Relaxed point defects in BeP2 (I41/amd)

Each is one defect in a periodic cell, named by the atoms that it adds and removes. Nearby atoms may have rearranged, and its site needn't be the most stable one. Unless it was free, the lattice is the bulk crystal's, which may come from another functional.

One interstitial Be atom (Be51P100, charge +2), relaxed in r2SCAN:
151
Lattice="-8.875 -8.875 -7.4593 -8.875 8.875 -7.4593 8.875 -8.875 -7.4593" pbc="T T T"
P -10.658 -7.078 -19.818
P -7.1 -7.093 -19.822
Be -5.328 -10.649 -18.651
Be -8.871 -7.098 -18.654
Be -5.323 -7.102 -18.654
P -8.874 -8.857 -17.466
P -5.328 -8.873 -17.485
P -12.426 -5.313 -17.478
P -8.885 -5.319 -17.486
P -5.331 -5.324 -17.487
P -3.549 -12.422 -16.099
P -7.093 -8.879 -16.087
P -3.549 -8.88 -16.099
P -3.55 -5.352 -16.105
P -10.65 -5.327 -16.09
P -7.104 -5.341 -16.1
P -14.193 -1.776 -16.093
P -10.653 -1.776 -16.092
P -7.122 -1.777 -16.105
P -3.548 -1.776 -16.105
Be -7.127 -3.554 -14.96
Be -3.548 -3.583 -14.958
Be -3.55 -14.185 -14.92
Be -3.55 -10.65 -14.925
Be -7.104 -7.106 -14.919
Be -3.55 -7.115 -14.92
Be -14.198 -3.549 -14.926
Be -10.651 -3.549 -14.926
P -1.773 -14.186 -13.758
P -5.322 -10.65 -13.755
P -1.774 -10.65 -13.756
P -8.877 -7.107 -13.752
P -5.323 -7.114 -13.758
P -1.773 -7.114 -13.759
P -8.873 -3.557 -13.752
P -5.353 -3.57 -13.762
P -1.744 -3.573 -13.763
P -12.423 -3.55 -13.755
P -15.974 0.008 -13.753
P -12.423 0 -13.755
P -8.873 0.007 -13.752
P -5.353 0.018 -13.761
P -1.744 0.02 -13.762
Be -3.556 -1.765 -13.632
P -5.324 -12.418 -12.362
P -1.779 -12.418 -12.363
P 1.771 -12.419 -12.361
P -5.324 -8.88 -12.362
P -1.779 -8.88 -12.363
P 1.771 -8.879 -12.361
P -8.878 -5.331 -12.362
P -5.318 -5.344 -12.36
P -1.783 -5.345 -12.36
P 1.775 -5.331 -12.363
P -12.428 -1.774 -12.365
P -8.87 -1.774 -12.369
P -5.374 -1.774 -12.352
P -1.73 -1.775 -12.357
P 1.765 -1.774 -12.37
P -12.427 1.774 -12.365
P -8.878 1.783 -12.363
P -5.318 1.796 -12.359
Be -3.55 -12.419 -11.192
Be -0.003 -12.423 -11.197
Be 3.552 -12.427 -11.195
Be -7.098 -8.874 -11.196
Be -3.55 -8.877 -11.192
Be -0.003 -8.873 -11.197
Be 3.552 -8.871 -11.195
Be -10.655 -5.32 -11.195
Be -7.104 -5.324 -11.195
Be -3.55 -5.334 -11.184
Be 0.004 -5.324 -11.194
Be 3.552 -5.32 -11.195
Be -10.65 -1.773 -11.192
Be -3.552 -1.773 -11.16
Be -10.655 1.773 -11.195
Be -7.104 1.777 -11.195
Be -3.55 1.788 -11.184
Be -7.15 -1.773 -11.125
Be 0.047 -1.773 -11.124
P -7.083 -10.648 -10.033
P -3.551 -10.647 -10.023
P -0.019 -10.648 -10.034
P 3.52 -10.648 -10.025
P -10.647 -7.097 -10.027
P -7.092 -7.101 -10.027
P -3.55 -7.107 -10.018
P -0.009 -7.101 -10.027
P 3.544 -7.097 -10.028
P -7.103 -3.563 -10.007
P -3.551 -3.56 -10.021
P 0 -3.563 -10.007
P -10.651 -3.548 -10.026
P 3.547 -3.548 -10.026
P -10.651 0.002 -10.026
P -7.103 0.018 -10.007
P -3.551 0.016 -10.021
P -10.648 3.552 -10.027
P -7.092 3.556 -10.027
P -8.868 -7.087 -8.641
P -5.322 -7.1 -8.631
P -1.774 -7.1 -8.631
P 1.771 -7.087 -8.641
P 5.325 -7.074 -8.646
P -1.775 -3.55 -8.627
P -8.88 -3.549 -8.629
P -5.322 -3.55 -8.628
P 1.782 -3.549 -8.628
P -8.88 -0.004 -8.629
P -5.322 -0.002 -8.628
P -1.775 -0.002 -8.628
P -8.868 3.533 -8.641
P -5.322 3.547 -8.631
P -8.85 7.098 -8.645
Be -8.848 -8.872 -7.501
Be -5.323 -8.877 -7.467
Be -1.775 -8.877 -7.467
Be 1.749 -8.873 -7.501
Be 5.328 -8.842 -7.502
Be -8.87 -5.32 -7.46
Be -5.32 -5.327 -7.462
Be -1.779 -5.327 -7.462
Be 1.771 -5.321 -7.46
Be -8.875 -1.776 -7.461
Be -5.323 -1.775 -7.461
Be -1.776 -1.775 -7.461
Be 1.776 -1.776 -7.46
Be -8.87 1.769 -7.46
Be -5.32 1.776 -7.462
Be -1.778 1.776 -7.461
Be -8.847 5.32 -7.501
P -7.094 -5.319 -6.293
P -3.549 -5.326 -6.291
P -0.002 -5.319 -6.293
P 3.552 -5.311 -6.299
P -7.098 -1.775 -6.294
P -3.548 -1.775 -6.294
P 0.001 -1.775 -6.293
P -7.094 1.769 -6.293
P -3.548 1.776 -6.291
P -7.099 5.317 -6.294
P -3.552 -3.548 -4.905
P 0 -3.544 -4.901
P -3.552 -0.001 -4.905
P 0 -0.004 -4.901
P -3.552 3.553 -4.905
Be -1.779 -3.552 -3.736
Be 1.777 -3.548 -3.737
Be -1.778 0.004 -3.736
P -1.747 -1.773 -2.565
